Relaxed point defects in RhRu7Si8 (Pm-3m)

Each is one defect in a periodic cell, named by the atoms that it adds and removes. Nearby atoms may have rearranged, and its site needn't be the most stable one. Unless it was free, the lattice is the bulk crystal's, which may come from another functional.

One interstitial H atom (HRh2Ru14Si16), relaxed in r2SCAN with the lattice free:
33
Lattice="-5.9339 -5.8162 0 0 5.8162 -5.8162 0 -5.8162 -5.8162" pbc="T T T"
Ru -2.974 -2.92 -11.616
Si -1.486 -1.452 -10.155
Si -4.476 -4.334 -10.143
Ru -5.93 -8.715 -8.708
Ru -5.933 -5.807 -8.684
Ru -2.974 -5.807 -8.729
Ru -5.93 -2.899 -8.708
Ru -2.966 -2.899 -8.708
Ru -2.974 0.009 -8.687
Si -4.402 -7.27 -7.263
Si -4.402 -4.343 -7.263
Si -1.486 -4.346 -7.261
Si -4.476 -1.464 -7.273
Si -1.493 -1.464 -7.274
Si -1.493 1.483 -7.274
Ru -5.933 -8.692 -5.8
Rh -5.659 -5.807 -5.8
Ru -2.857 -5.807 -5.8
Rh -0.064 -5.807 -5.8
Ru -5.933 -2.922 -5.8
Ru -2.974 -2.878 -5.8
Ru -3.186 0.009 -5.8
H -1.54 0.009 -5.8
Si -4.402 -7.27 -4.336
Si -4.402 -4.343 -4.336
Si -1.486 -4.346 -4.339
Si -4.476 -1.464 -4.327
Si -1.493 -1.464 -4.326
Si -1.493 1.483 -4.326
Ru -5.933 -5.807 -2.915
Ru -2.966 -2.899 -2.892
Si -4.476 -4.334 -1.457
Si -1.486 -1.452 -1.445
